Relaxed surfaces of SrAu6 (I4/mmm)

Miller indices refer to the conventional cell with roughly a = 7.2 Å, c = 5.5 Å. A slab's termination, or an adsorbate's site, needn't be the most stable one. Unless it was free, the lattice is the bulk crystal's, which may come from another functional.

A (110) slab (12 Au and 2 Sr atoms), relaxed in r2SCAN with the first 7 atoms held:
14
Lattice="5.4544 0 0 2.7272 5.0938 0 0 0 23.6198" pbc="T T F"
Au 0 0 6.614
Au 1.364 2.547 7.131
Au 4.091 2.547 7.131
Au 2.727 0 7.228
Sr 0 0 9.576
Au 2.727 1.968 9.576
Au 5.454 3.126 9.576
Au 2.727 0 11.608
Au 1.364 2.547 12.059
Au 4.091 2.547 12.059
Au 0 0 12.777
Au 5.454 2.036 14.691
Au 2.727 3.058 14.691
Sr 2.727 0 14.772

A (110) slab with CO2H added as an adsorbate (36 Au, 1 C, 1 H, 2 O and 6 Sr atoms), relaxed in r2SCAN with the first 21 atoms held:
46
Lattice="8.1815 5.0938 0 -8.1815 5.0938 0 0 0 23.6198" pbc="T T F"
Au 0 0 6.614
Au -2.727 5.094 6.614
Au 2.727 5.094 6.614
Au -4.091 2.547 7.131
Au -1.364 2.547 7.131
Au 1.364 2.547 7.131
Au 4.091 2.547 7.131
Au -1.364 7.641 7.131
Au 1.364 7.641 7.131
Au -5.454 5.094 7.228
Au 0 5.094 7.228
Au 5.454 5.094 7.228
Sr 0 0 9.576
Au -2.727 1.968 9.576
Au 2.727 1.968 9.576
Au 0 3.126 9.576
Sr -2.727 5.094 9.576
Sr 2.727 5.094 9.576
Au 0 7.062 9.576
Au -2.727 8.22 9.576
Au 2.727 8.22 9.576
Au -5.543 5.071 11.611
Au 0.046 5.092 11.669
Au 5.43 5.075 11.679
Au -4.08 2.546 12.037
Au 1.379 2.55 12.034
Au -1.36 2.594 12.031
Au 1.384 7.59 11.996
Au -4.076 7.544 12.095
Au -1.339 7.65 12.06
Au -0.094 0.085 12.767
Au -2.722 5.059 12.751
Au 2.778 5.103 12.79
Au -2.793 7.154 14.524
Au 0.34 8.304 14.594
Au -0.046 2.131 14.68
Au -2.71 3.061 14.684
Au 2.548 3.193 14.734
Sr -5.421 5.188 14.725
Au 2.861 7.129 14.715
Sr -0.066 5.24 14.888
Sr 5.51 5.101 15.042
C -2.138 7.561 16.43
O -1.446 6.541 17.044
O -2.263 8.614 17.046
H -1.131 6.885 17.901

A (110) slab with CO2H added as an adsorbate (36 Au, 1 C, 1 H, 2 O and 6 Sr atoms), relaxed in r2SCAN with the first 21 atoms held:
46
Lattice="8.1815 5.0938 0 -8.1815 5.0938 0 0 0 23.6198" pbc="T T F"
Au 0 0 6.614
Au -2.727 5.094 6.614
Au 2.727 5.094 6.614
Au -4.091 2.547 7.131
Au -1.364 2.547 7.131
Au 1.364 2.547 7.131
Au 4.091 2.547 7.131
Au -1.364 7.641 7.131
Au 1.364 7.641 7.131
Au -5.454 5.094 7.228
Au 0 5.094 7.228
Au 5.454 5.094 7.228
Sr 0 0 9.576
Au -2.727 1.968 9.576
Au 2.727 1.968 9.576
Au 0 3.126 9.576
Sr -2.727 5.094 9.576
Sr 2.727 5.094 9.576
Au 0 7.062 9.576
Au -2.727 8.22 9.576
Au 2.727 8.22 9.576
Au 0.018 5.079 11.613
Au 5.471 5.064 11.613
Au -5.472 5.079 11.725
Au -1.363 2.502 12.028
Au 1.364 2.512 12.003
Au 1.339 7.64 12.035
Au 4.08 7.626 12.021
Au -4.089 7.616 12.089
Au -1.377 7.587 12.156
Au -2.728 5.011 12.715
Au 2.742 5.133 12.727
Au 0.001 10.136 12.785
Au -0.065 2.055 14.626
Au 2.537 3.141 14.606
Au -2.757 7.069 14.56
Au 2.756 7.21 14.618
Au -2.722 3.011 14.666
Sr 0.014 5.179 14.739
Sr 5.412 5.083 14.761
Au 0.102 8.283 14.862
Sr -5.403 5.176 15.131
C -2.953 6.557 16.551
H -1.33 7.459 16.902
O -3.876 5.886 17
O -1.983 6.929 17.408

A (110) slab with CO2H added as an adsorbate (36 Au, 1 C, 1 H, 2 O and 6 Sr atoms), relaxed in r2SCAN with the first 21 atoms held:
46
Lattice="8.1815 5.0938 0 -8.1815 5.0938 0 0 0 23.6198" pbc="T T F"
Au 0 0 6.614
Au -2.727 5.094 6.614
Au 2.727 5.094 6.614
Au -4.091 2.547 7.131
Au -1.364 2.547 7.131
Au 1.364 2.547 7.131
Au 4.091 2.547 7.131
Au -1.364 7.641 7.131
Au 1.364 7.641 7.131
Au -5.454 5.094 7.228
Au 0 5.094 7.228
Au 5.454 5.094 7.228
Sr 0 0 9.576
Au -2.727 1.968 9.576
Au 2.727 1.968 9.576
Au 0 3.126 9.576
Sr -2.727 5.094 9.576
Sr 2.727 5.094 9.576
Au 0 7.062 9.576
Au -2.727 8.22 9.576
Au 2.727 8.22 9.576
Au 5.455 5.093 11.625
Au -5.432 5.093 11.708
Au -0.02 5.093 11.706
Au -1.358 2.537 12.024
Au 1.365 2.546 12.023
Au 4.089 2.555 12.024
Au 1.365 7.64 12.023
Au 4.088 7.631 12.023
Au -1.358 7.65 12.024
Au -8.152 5.093 12.756
Au -2.726 5.093 12.781
Au 2.699 5.093 12.756
Au 0.026 2.072 14.612
Au -2.723 2.948 14.564
Au 2.709 3.016 14.61
Au -2.723 7.237 14.566
Au 2.709 7.168 14.61
Au 0.026 8.113 14.612
Sr 5.456 5.092 14.785
Sr -5.32 5.092 15.17
Sr -0.122 5.092 15.162
O -3.838 5.089 17.015
O -1.598 5.089 17.013
C -2.717 5.085 17.577
H -2.716 5.079 18.682

A (110) slab (36 Au and 6 Sr atoms), relaxed in r2SCAN with the first 21 atoms held:
42
Lattice="8.1815 5.0938 0 -8.1815 5.0938 0 0 0 23.6198" pbc="T T F"
Au 0 0 6.614
Au -2.727 5.094 6.614
Au 2.727 5.094 6.614
Au -4.091 2.547 7.131
Au -1.364 2.547 7.131
Au 1.364 2.547 7.131
Au 4.091 2.547 7.131
Au -1.364 7.641 7.131
Au 1.364 7.641 7.131
Au -5.454 5.094 7.228
Au 0 5.094 7.228
Au 5.454 5.094 7.228
Sr 0 0 9.576
Au -2.727 1.968 9.576
Au 2.727 1.968 9.576
Au 0 3.126 9.576
Sr -2.727 5.094 9.576
Sr 2.727 5.094 9.576
Au 0 7.062 9.576
Au -2.727 8.22 9.576
Au 2.727 8.22 9.576
Au -5.452 5.094 11.628
Au -0.001 5.094 11.628
Au 5.455 5.094 11.626
Au 1.364 2.547 12.049
Au 1.364 7.64 12.049
Au -4.09 2.546 12.05
Au -1.363 2.546 12.05
Au 4.092 2.548 12.05
Au -1.363 7.642 12.05
Au -8.179 5.094 12.771
Au -2.726 5.094 12.771
Au 2.726 5.094 12.771
Au 0.002 2.031 14.682
Au -2.726 3.062 14.683
Au 2.728 3.062 14.682
Au -2.726 7.125 14.683
Au 2.728 7.125 14.682
Au 0.002 8.156 14.682
Sr -5.452 5.093 14.778
Sr 0 5.093 14.777
Sr 5.455 5.093 14.774
